Relaxed structures from a DFT study of the etch step (*N)2(*NH)SiF + HF(g) → (*N)2SiF2···*NH2 (HF adding across the Si-N back bond (to *NH), with a neighbouring group of the surface as the proton's relay) on β-Si3N4(0001) with 6.0 OH and 6.0 NH per nm²

They can include metastable forms, forms that only their symmetry keeps from distorting, and reference structures, such as a clean host or a free molecule. Many lattices were held, and may come from another functional. Learned potentials proposed many of the starting structures, and made any amorphous part.

A slab (2 F, 36 H, 60 N, 8 O and 45 Si atoms), relaxed in r2SCAN+rVV10 with the first 60 atoms held:
151
Lattice="13.1581 0 0 -6.5791 11.3953 0 0 0 22.5" pbc="T T F"
H 10.907 0.976 6
H 6.859 1.361 6
H 1.971 1.461 6
H 4.328 4.775 6
H 0.28 5.159 6
H 8.55 5.26 6
H -2.251 8.573 6
H 6.859 8.958 6
H 1.971 9.058 6
H 4.546 1.866 6.36
H -0.657 2.727 6.36
H 9.269 3.005 6.359
H -2.033 5.664 6.36
H 5.922 6.525 6.36
H 2.689 6.803 6.359
H 4.546 9.463 6.36
H -0.657 10.323 6.36
H -3.89 10.602 6.359
N 8.772 0 7.197
Si 10.487 0.212 7.197
Si 7.731 1.379 7.197
Si 1.52 2.207 7.197
N -0.203 2.392 7.197
N 4.609 2.426 7.197
N 8.752 2.779 7.197
N 2.193 3.798 7.197
Si 3.908 4.011 7.197
Si 1.152 5.177 7.197
Si 8.099 6.006 7.197
N -1.97 6.225 7.197
N 6.376 6.191 7.197
N 2.173 6.577 7.197
N -4.386 7.597 7.197
Si -2.672 7.809 7.197
Si 7.731 8.975 7.197
Si 1.52 9.804 7.197
N -0.203 9.989 7.197
N 4.609 10.023 7.197
N -4.406 10.375 7.197
N 4.386 0 8.649
N 10.985 1.02 8.649
N 1.97 1.372 8.649
N 6.783 1.406 8.649
Si 5.059 1.591 8.649
Si -1.152 2.42 8.649
Si 9.251 3.586 8.649
N -2.193 3.799 8.649
N 4.406 4.818 8.649
N 0.203 5.205 8.649
N 8.549 5.171 8.649
Si -1.52 5.389 8.649
Si 5.427 6.218 8.649
Si 2.672 7.384 8.649
N 4.386 7.597 8.649
N -2.173 8.617 8.649
N 1.97 8.969 8.649
N 6.782 9.003 8.649
Si 5.059 9.188 8.649
Si -1.152 10.017 8.649
Si -3.908 11.183 8.649
Si 10.488 0.199 10.099
Si 7.739 1.389 10.096
Si 1.512 2.215 10.091
N -0.217 2.389 10.104
N 4.617 2.413 10.098
N 8.764 2.789 10.096
N 2.193 3.807 10.116
Si 3.914 3.999 10.097
Si 1.159 5.193 10.097
Si 8.085 6.008 10.097
N -1.965 6.204 10.101
N 6.359 6.191 10.098
N 2.185 6.591 10.097
N -4.384 7.595 10.115
Si -2.664 7.794 10.099
Si 7.741 8.984 10.096
Si 1.499 9.804 10.097
N -0.225 9.993 10.102
N 4.615 10.008 10.099
N -4.398 10.391 10.1
N 2.189 11.393 10.117
N 2.001 1.408 11.535
N 6.797 1.426 11.547
N 4.414 4.794 11.549
N 8.524 5.172 11.547
N 1.938 8.969 11.546
N 6.797 8.999 11.539
N 10.974 0.998 11.556
Si 5.075 1.586 11.559
Si -1.157 2.393 11.574
Si 9.246 3.602 11.557
N 0.217 5.228 11.552
Si -1.508 5.376 11.564
Si 5.416 6.205 11.561
Si 2.669 7.404 11.556
N -2.164 8.587 11.551
Si 5.085 9.182 11.559
Si -1.173 9.999 11.566
Si -3.917 11.203 11.564
N 4.386 0.001 11.661
N 10.965 3.789 11.656
N 4.388 7.597 11.656
N -0.142 2.368 12.942
N -4.446 10.341 12.934
Si 10.46 0.208 13.005
Si 7.73 1.356 13.009
Si 1.532 2.228 12.978
N 4.571 2.451 12.967
N 8.757 2.73 12.963
Si 3.892 4.027 13.018
Si 1.155 5.163 13.008
Si 8.114 6.014 13.014
N -2.011 6.239 12.975
N 6.408 6.212 12.971
N 2.191 6.528 12.957
Si -2.696 7.827 13.025
Si 7.731 8.959 13.01
Si 1.525 9.803 13.012
N -0.175 10.006 12.971
N 4.562 10.034 12.964
N 8.767 7.593 13.135
N 2.181 11.383 13.144
N 2.19 3.806 13.162
H 9.537 2.658 13.618
H -2.493 5.618 13.631
H 2.961 6.437 13.621
H 6.114 6.941 13.624
H 4.108 9.402 13.624
H -0.487 10.709 13.642
H 4.162 1.822 13.654
H -0.631 2.499 13.828
H -3.927 10.545 13.781
H -0.587 5.876 14.101
F 2.06 1.399 14.239
H 8.459 4.235 14.249
H 5.268 5.216 14.231
H 1.869 8.027 14.25
O 10.958 1.118 14.273
O 6.763 1.324 14.326
H 6.063 1.994 14.278
O 4.354 4.891 14.323
O 8.64 5.186 14.318
O 0.17 5.282 14.323
O -2.223 8.656 14.342
O 6.752 8.901 14.316
H -1.307 8.97 14.268
O 2.055 8.978 14.319
H 6.065 9.585 14.277
H 10.572 0.95 15.137
H -0.532 4.167 15.172
F -1.078 3.465 15.533

A slab (2 F, 36 H, 60 N, 8 O and 45 Si atoms), relaxed in r2SCAN+rVV10 with the first 60 atoms held:
151
Lattice="13.1581 0 0 -6.5791 11.3953 0 0 0 22.5" pbc="T T F"
H 10.907 0.976 6
H 6.859 1.361 6
H 1.971 1.461 6
H 4.328 4.775 6
H 0.28 5.159 6
H 8.55 5.26 6
H -2.251 8.573 6
H 6.859 8.958 6
H 1.971 9.058 6
H 4.546 1.866 6.36
H -0.657 2.727 6.36
H 9.269 3.005 6.359
H -2.033 5.664 6.36
H 5.922 6.525 6.36
H 2.689 6.803 6.359
H 4.546 9.463 6.36
H -0.657 10.323 6.36
H -3.89 10.602 6.359
N 8.772 0 7.197
Si 10.487 0.212 7.197
Si 7.731 1.379 7.197
Si 1.52 2.207 7.197
N -0.203 2.392 7.197
N 4.609 2.426 7.197
N 8.752 2.779 7.197
N 2.193 3.798 7.197
Si 3.908 4.011 7.197
Si 1.152 5.177 7.197
Si 8.099 6.006 7.197
N -1.97 6.225 7.197
N 6.376 6.191 7.197
N 2.173 6.577 7.197
N -4.386 7.597 7.197
Si -2.672 7.809 7.197
Si 7.731 8.975 7.197
Si 1.52 9.804 7.197
N -0.203 9.989 7.197
N 4.609 10.023 7.197
N -4.406 10.375 7.197
N 4.386 0 8.649
N 10.985 1.02 8.649
N 1.97 1.372 8.649
N 6.783 1.406 8.649
Si 5.059 1.591 8.649
Si -1.152 2.42 8.649
Si 9.251 3.586 8.649
N -2.193 3.799 8.649
N 4.406 4.818 8.649
N 0.203 5.205 8.649
N 8.549 5.171 8.649
Si -1.52 5.389 8.649
Si 5.427 6.218 8.649
Si 2.672 7.384 8.649
N 4.386 7.597 8.649
N -2.173 8.617 8.649
N 1.97 8.969 8.649
N 6.782 9.003 8.649
Si 5.059 9.188 8.649
Si -1.152 10.017 8.649
Si -3.908 11.183 8.649
Si 10.496 0.187 10.089
Si 7.749 1.374 10.086
Si 1.512 2.188 10.148
N -0.22 2.403 10.087
N 4.627 2.421 10.094
N 8.768 2.78 10.091
N 2.193 3.784 10.122
Si 3.908 4 10.094
Si 1.163 5.17 10.095
Si 8.081 6.015 10.093
N -1.952 6.216 10.099
N 6.357 6.197 10.096
N 2.175 6.583 10.096
N -4.382 7.598 10.115
Si -2.663 7.803 10.102
Si 7.746 8.993 10.097
Si 1.496 9.795 10.1
N -0.225 9.995 10.103
N 4.622 10.004 10.102
N -4.393 10.398 10.11
N 2.204 11.381 10.116
N 6.823 1.387 11.532
Si -1.205 2.43 11.487
Si 9.225 3.608 11.547
N 4.378 4.831 11.527
N 8.507 5.169 11.54
N 6.796 8.985 11.539
N 11.001 0.993 11.554
N 1.896 1.373 11.627
Si 5.107 1.609 11.554
N 10.944 3.812 11.632
N 0.225 5.168 11.554
Si -1.496 5.394 11.559
Si 5.409 6.208 11.555
Si 2.657 7.384 11.563
N -2.165 8.599 11.553
N 1.93 8.955 11.551
Si 5.087 9.17 11.557
Si -1.183 10.022 11.567
Si -3.927 11.217 11.596
N 4.386 0.03 11.659
N 4.375 7.598 11.663
N -0.215 2.446 12.939
N 4.771 2.566 12.938
N 8.763 2.715 12.946
N -4.447 10.302 12.943
Si 10.451 0.188 12.984
Si 7.736 1.341 13
Si 3.914 4.038 13.002
Si 1.184 5.1 13.016
Si 8.107 6.003 13.012
N -2.009 6.244 12.962
N 6.405 6.208 12.962
N 2.174 6.5 12.967
Si -2.694 7.828 13.024
Si 7.729 8.931 13.011
Si 1.514 9.79 13.012
N -0.18 10.016 12.974
N 4.57 10.027 12.967
N 8.77 7.572 13.141
N 2.189 11.367 13.138
N 2.222 3.738 13.186
Si 1.646 2.097 13.282
H -0.407 3.296 13.489
H -0.642 1.752 13.571
H 4.378 1.935 13.635
H 9.52 2.673 13.625
H -2.478 5.624 13.624
H 2.951 6.415 13.628
H 6.106 6.928 13.623
H 4.088 9.392 13.606
H -0.491 10.716 13.65
H -3.928 10.511 13.789
F 2.91 1.201 13.909
O 10.991 1.108 14.249
H 8.402 4.217 14.242
H 5.251 5.236 14.244
H -0.559 5.705 14.199
O 6.807 1.306 14.342
H 6.141 2.012 14.327
O 4.328 4.937 14.307
O 0.155 5.047 14.287
O 8.627 5.158 14.311
H 1.865 8.018 14.259
O -2.225 8.648 14.348
O 6.738 8.862 14.311
H -1.314 8.974 14.273
O 2.056 8.969 14.318
H 6.042 9.536 14.258
F 0.981 1.823 14.778
H 10.863 0.769 15.141

A slab (2 F, 36 H, 60 N, 8 O and 45 Si atoms), relaxed in r2SCAN+rVV10 with the first 60 atoms held:
151
Lattice="13.1581 0 0 -6.5791 11.3953 0 0 0 22.5" pbc="T T F"
H 10.907 0.976 6
H 6.859 1.361 6
H 1.971 1.461 6
H 4.328 4.775 6
H 0.28 5.159 6
H 8.55 5.26 6
H -2.251 8.573 6
H 6.859 8.958 6
H 1.971 9.058 6
H 4.546 1.866 6.36
H -0.657 2.727 6.36
H 9.269 3.005 6.359
H -2.033 5.664 6.36
H 5.922 6.525 6.36
H 2.689 6.803 6.359
H 4.546 9.463 6.36
H -0.657 10.323 6.36
H -3.89 10.602 6.359
N 8.772 0 7.197
Si 10.487 0.212 7.197
Si 7.731 1.379 7.197
Si 1.52 2.207 7.197
N -0.203 2.392 7.197
N 4.609 2.426 7.197
N 8.752 2.779 7.197
N 2.193 3.798 7.197
Si 3.908 4.011 7.197
Si 1.152 5.177 7.197
Si 8.099 6.006 7.197
N -1.97 6.225 7.197
N 6.376 6.191 7.197
N 2.173 6.577 7.197
N -4.386 7.597 7.197
Si -2.672 7.809 7.197
Si 7.731 8.975 7.197
Si 1.52 9.804 7.197
N -0.203 9.989 7.197
N 4.609 10.023 7.197
N -4.406 10.375 7.197
N 4.386 0 8.649
N 10.985 1.02 8.649
N 1.97 1.372 8.649
N 6.783 1.406 8.649
Si 5.059 1.591 8.649
Si -1.152 2.42 8.649
Si 9.251 3.586 8.649
N -2.193 3.799 8.649
N 4.406 4.818 8.649
N 0.203 5.205 8.649
N 8.549 5.171 8.649
Si -1.52 5.389 8.649
Si 5.427 6.218 8.649
Si 2.672 7.384 8.649
N 4.386 7.597 8.649
N -2.173 8.617 8.649
N 1.97 8.969 8.649
N 6.782 9.003 8.649
Si 5.059 9.188 8.649
Si -1.152 10.017 8.649
Si -3.908 11.183 8.649
Si 10.503 0.192 10.098
Si 7.749 1.376 10.087
Si 1.514 2.19 10.139
N -0.219 2.408 10.097
N 4.623 2.419 10.091
N 8.764 2.783 10.091
N 2.189 3.784 10.123
Si 3.906 3.999 10.096
Si 1.16 5.175 10.095
Si 8.073 6.01 10.097
N -1.962 6.22 10.088
N 6.347 6.187 10.105
N 2.18 6.582 10.095
N 8.772 7.594 10.115
Si -2.668 7.805 10.099
Si 7.743 8.987 10.098
Si 1.503 9.798 10.1
N -0.219 9.996 10.099
N 4.627 10.006 10.108
N -4.384 10.381 10.096
N 2.208 11.385 10.12
N 6.822 1.403 11.535
Si 5.105 1.604 11.548
Si -1.216 2.456 11.493
Si 9.213 3.613 11.549
N 4.361 4.808 11.549
N 0.211 5.193 11.544
N 8.491 5.17 11.548
Si -1.509 5.41 11.547
N -2.156 8.592 11.549
N 1.938 8.956 11.548
N 6.807 9 11.548
N 4.397 0.023 11.645
N 11.014 1.003 11.565
N 1.899 1.342 11.605
N 10.927 3.83 11.61
Si 5.396 6.188 11.571
Si 2.664 7.384 11.561
Si 5.095 9.171 11.566
Si -1.171 10.013 11.565
Si -3.904 11.188 11.57
N 4.381 7.595 11.667
N 4.692 2.51 12.937
N 8.768 2.713 12.948
N -4.345 10.262 12.919
Si 10.47 0.196 13.004
Si 7.74 1.341 13.003
N -0.271 2.603 12.987
Si 3.839 3.988 13.009
Si 1.17 5.105 13.005
Si 8.095 6.004 13.021
N -2.019 6.247 12.956
N 6.39 6.195 12.981
N 2.183 6.487 12.957
Si -2.7 7.834 13.024
Si 7.752 8.949 13.017
Si 1.528 9.796 13.01
N -0.168 10.014 12.969
N 4.579 10.029 12.978
N 8.766 7.57 13.145
N 2.2 11.375 13.129
Si 1.521 1.989 13.206
N 2.132 3.69 13.174
H -0.417 3.532 13.401
H 4.269 1.875 13.615
H -0.804 2.003 13.635
H -2.494 5.625 13.612
H 2.953 6.402 13.624
H 6.085 6.91 13.643
H 4.094 9.396 13.617
H -0.483 10.708 13.649
H 9.498 2.71 13.658
H -3.903 10.544 13.788
F 0.655 0.784 14.022
F 2.746 1.481 14.213
H -0.571 5.775 14.161
H 6.077 9.594 14.242
O 10.972 1.086 14.306
O 6.787 1.312 14.326
H 6.085 1.982 14.271
H 8.367 4.235 14.294
O 4.265 4.884 14.315
O 0.138 5.114 14.281
H 5.191 5.173 14.258
O 8.627 5.168 14.321
H 1.868 8.018 14.255
H -1.297 8.947 14.283
O 6.769 8.918 14.32
O 2.067 8.968 14.312
O -2.211 8.632 14.354
H 11.56 0.641 14.926

A slab (2 F, 36 H, 60 N, 8 O and 45 Si atoms), relaxed in r2SCAN+rVV10 with the first 60 atoms held:
151
Lattice="13.1581 0 0 -6.5791 11.3953 0 0 0 22.5" pbc="T T F"
H 10.907 0.976 6
H 6.859 1.361 6
H 1.971 1.461 6
H 4.328 4.775 6
H 0.28 5.159 6
H 8.55 5.26 6
H -2.251 8.573 6
H 6.859 8.958 6
H 1.971 9.058 6
H 4.546 1.866 6.36
H -0.657 2.727 6.36
H 9.269 3.005 6.359
H -2.033 5.664 6.36
H 5.922 6.525 6.36
H 2.689 6.803 6.359
H 4.546 9.463 6.36
H -0.657 10.323 6.36
H -3.89 10.602 6.359
N 8.772 0 7.197
Si 10.487 0.212 7.197
Si 7.731 1.379 7.197
Si 1.52 2.207 7.197
N -0.203 2.392 7.197
N 4.609 2.426 7.197
N 8.752 2.779 7.197
N 2.193 3.798 7.197
Si 3.908 4.011 7.197
Si 1.152 5.177 7.197
Si 8.099 6.006 7.197
N -1.97 6.225 7.197
N 6.376 6.191 7.197
N 2.173 6.577 7.197
N -4.386 7.597 7.197
Si -2.672 7.809 7.197
Si 7.731 8.975 7.197
Si 1.52 9.804 7.197
N -0.203 9.989 7.197
N 4.609 10.023 7.197
N -4.406 10.375 7.197
N 4.386 0 8.649
N 10.985 1.02 8.649
N 1.97 1.372 8.649
N 6.783 1.406 8.649
Si 5.059 1.591 8.649
Si -1.152 2.42 8.649
Si 9.251 3.586 8.649
N -2.193 3.799 8.649
N 4.406 4.818 8.649
N 0.203 5.205 8.649
N 8.549 5.171 8.649
Si -1.52 5.389 8.649
Si 5.427 6.218 8.649
Si 2.672 7.384 8.649
N 4.386 7.597 8.649
N -2.173 8.617 8.649
N 1.97 8.969 8.649
N 6.782 9.003 8.649
Si 5.059 9.188 8.649
Si -1.152 10.017 8.649
Si -3.908 11.183 8.649
Si 10.489 0.184 10.085
Si 7.745 1.38 10.092
Si 1.522 2.191 10.145
N -0.215 2.396 10.087
N 4.627 2.415 10.097
N 8.772 2.782 10.094
N 2.2 3.787 10.11
Si 3.916 3.996 10.091
Si 1.167 5.168 10.093
Si 8.084 6.011 10.096
N -1.953 6.218 10.104
N 6.362 6.198 10.092
N 2.172 6.585 10.099
N 8.771 7.597 10.111
Si -2.671 7.806 10.101
Si 7.742 8.992 10.094
Si 1.498 9.799 10.098
N -0.226 9.992 10.105
N 4.618 10.004 10.099
N -4.41 10.406 10.107
N 2.198 11.386 10.113
N 6.815 1.39 11.539
Si -1.204 2.411 11.481
N 4.409 4.82 11.522
N 8.524 5.169 11.544
N -2.219 8.63 11.545
N 1.963 8.974 11.542
N 6.785 8.975 11.532
N 10.998 0.982 11.551
N 1.915 1.398 11.631
Si 5.099 1.592 11.558
Si 9.238 3.604 11.554
N -2.195 3.803 11.645
N 0.228 5.147 11.555
Si -1.491 5.401 11.567
Si 5.421 6.209 11.552
Si 2.655 7.394 11.561
Si 5.077 9.164 11.552
Si -1.188 10.017 11.566
Si -3.938 11.225 11.59
N 4.372 0.023 11.658
N 4.375 7.588 11.664
N -0.209 2.379 12.947
N 8.764 2.704 12.939
N -1.955 6.301 12.931
N -0.174 9.963 12.933
N -4.475 10.306 12.93
Si 10.439 0.181 12.978
Si 7.723 1.333 13.013
N 4.729 2.527 12.951
Si 3.94 4.038 12.989
Si 1.187 5.115 12.996
Si 8.125 5.991 13.022
N 6.417 6.206 12.956
N 2.155 6.523 12.971
Si -2.692 7.832 13.008
Si 7.718 8.923 12.997
Si 1.501 9.785 13.01
N 4.566 10.021 12.967
N 2.252 3.777 13.124
N 8.768 7.572 13.149
N 2.183 11.362 13.143
Si 1.643 2.17 13.278
H -0.445 3.223 13.486
H -0.626 1.669 13.57
H 9.507 2.684 13.635
H 2.933 6.441 13.63
H 6.118 6.924 13.618
H 4.07 9.386 13.595
H 4.341 1.899 13.652
H -1.827 5.81 13.809
H -0.66 10.126 13.809
H -3.976 10.548 13.776
F 2.761 1.175 13.977
H 5.268 5.239 14.233
H 6.02 9.52 14.228
O 10.994 1.084 14.256
H 6.145 2.043 14.328
H 8.366 4.212 14.266
O 4.348 4.927 14.303
O 0.152 4.986 14.282
O 8.585 5.153 14.343
H 1.799 8.04 14.293
O -2.207 8.683 14.332
O 6.739 8.871 14.312
O 2.043 8.979 14.328
O 6.825 1.354 14.371
F 1.037 2.286 14.869
H 0.522 4.419 14.975
H 10.755 0.77 15.133
H -2.796 8.57 15.085

A slab (2 F, 36 H, 60 N, 8 O and 45 Si atoms), relaxed in r2SCAN+rVV10 with the first 60 atoms held:
151
Lattice="13.1581 0 0 -6.5791 11.3953 0 0 0 22.5" pbc="T T F"
H 10.907 0.976 6
H 6.859 1.361 6
H 1.971 1.461 6
H 4.328 4.775 6
H 0.28 5.159 6
H 8.55 5.26 6
H -2.251 8.573 6
H 6.859 8.958 6
H 1.971 9.058 6
H 4.546 1.866 6.36
H -0.657 2.727 6.36
H 9.269 3.005 6.359
H -2.033 5.664 6.36
H 5.922 6.525 6.36
H 2.689 6.803 6.359
H 4.546 9.463 6.36
H -0.657 10.323 6.36
H -3.89 10.602 6.359
N 8.772 0 7.197
Si 10.487 0.212 7.197
Si 7.731 1.379 7.197
Si 1.52 2.207 7.197
N -0.203 2.392 7.197
N 4.609 2.426 7.197
N 8.752 2.779 7.197
N 2.193 3.798 7.197
Si 3.908 4.011 7.197
Si 1.152 5.177 7.197
Si 8.099 6.006 7.197
N -1.97 6.225 7.197
N 6.376 6.191 7.197
N 2.173 6.577 7.197
N -4.386 7.597 7.197
Si -2.672 7.809 7.197
Si 7.731 8.975 7.197
Si 1.52 9.804 7.197
N -0.203 9.989 7.197
N 4.609 10.023 7.197
N -4.406 10.375 7.197
N 4.386 0 8.649
N 10.985 1.02 8.649
N 1.97 1.372 8.649
N 6.783 1.406 8.649
Si 5.059 1.591 8.649
Si -1.152 2.42 8.649
Si 9.251 3.586 8.649
N -2.193 3.799 8.649
N 4.406 4.818 8.649
N 0.203 5.205 8.649
N 8.549 5.171 8.649
Si -1.52 5.389 8.649
Si 5.427 6.218 8.649
Si 2.672 7.384 8.649
N 4.386 7.597 8.649
N -2.173 8.617 8.649
N 1.97 8.969 8.649
N 6.782 9.003 8.649
Si 5.059 9.188 8.649
Si -1.152 10.017 8.649
Si -3.908 11.183 8.649
Si 10.504 0.192 10.098
Si 7.748 1.375 10.087
Si 1.516 2.191 10.138
N -0.22 2.405 10.102
N 4.622 2.42 10.09
N 8.763 2.782 10.09
N 2.189 3.786 10.121
Si 3.906 4 10.096
Si 1.159 5.176 10.095
Si 8.072 6.011 10.097
N -1.964 6.218 10.089
N 6.346 6.188 10.105
N 2.178 6.583 10.095
N 8.771 7.593 10.116
Si -2.668 7.803 10.099
Si 7.742 8.986 10.098
Si 1.503 9.797 10.1
N -0.219 9.994 10.099
N 4.628 10.006 10.107
N -4.384 10.38 10.094
N 2.209 11.385 10.124
N 6.818 1.4 11.532
Si 5.102 1.603 11.545
Si -1.213 2.453 11.504
Si 9.21 3.613 11.547
N 4.362 4.809 11.547
N 0.209 5.191 11.544
N 8.489 5.17 11.547
Si -1.511 5.407 11.548
N -2.156 8.589 11.549
N 6.807 9 11.549
N 4.399 0.022 11.639
N 11.011 1.005 11.567
N 1.914 1.345 11.599
N 10.926 3.827 11.616
Si 5.395 6.191 11.57
Si 2.663 7.384 11.562
N 1.933 8.954 11.55
Si 5.095 9.174 11.569
Si -1.173 10.01 11.563
Si -3.901 11.187 11.565
N 4.38 7.597 11.667
N 4.69 2.508 12.934
N 8.755 2.718 12.946
N -4.329 10.254 12.912
Si 10.453 0.198 12.995
Si 7.73 1.343 13.001
N -0.269 2.59 13.005
Si 3.839 3.988 13.007
Si 1.169 5.103 13.005
Si 8.092 6.004 13.021
N -2.024 6.245 12.955
N 6.388 6.2 12.981
N 2.182 6.486 12.958
Si -2.703 7.833 13.025
Si 7.755 8.954 13.016
Si 1.52 9.79 13.012
N -0.176 10.01 12.972
N 4.568 10.038 12.969
N 8.762 7.569 13.148
N 2.186 11.371 13.141
Si 1.529 1.985 13.201
N 2.134 3.691 13.169
H -0.422 3.516 13.423
H 4.267 1.876 13.613
H 9.512 2.675 13.624
H -2.498 5.623 13.612
H 2.953 6.399 13.623
H 6.082 6.917 13.641
H 4.126 9.402 13.632
H -0.489 10.71 13.646
H -0.764 1.97 13.666
H -3.907 10.553 13.785
F 0.681 0.749 13.969
F 2.746 1.502 14.234
H 8.39 4.215 14.247
H 5.194 5.178 14.244
H -0.57 5.775 14.164
O 10.944 1.14 14.266
O 6.779 1.316 14.327
H 6.078 1.987 14.269
O 4.27 4.883 14.312
O 0.138 5.113 14.283
O 8.621 5.155 14.315
H 1.866 8.014 14.257
O 6.781 8.942 14.327
H -1.298 8.952 14.27
O 2.056 8.965 14.318
H 6.156 9.681 14.307
O -2.208 8.626 14.356
H 10.809 0.788 15.151
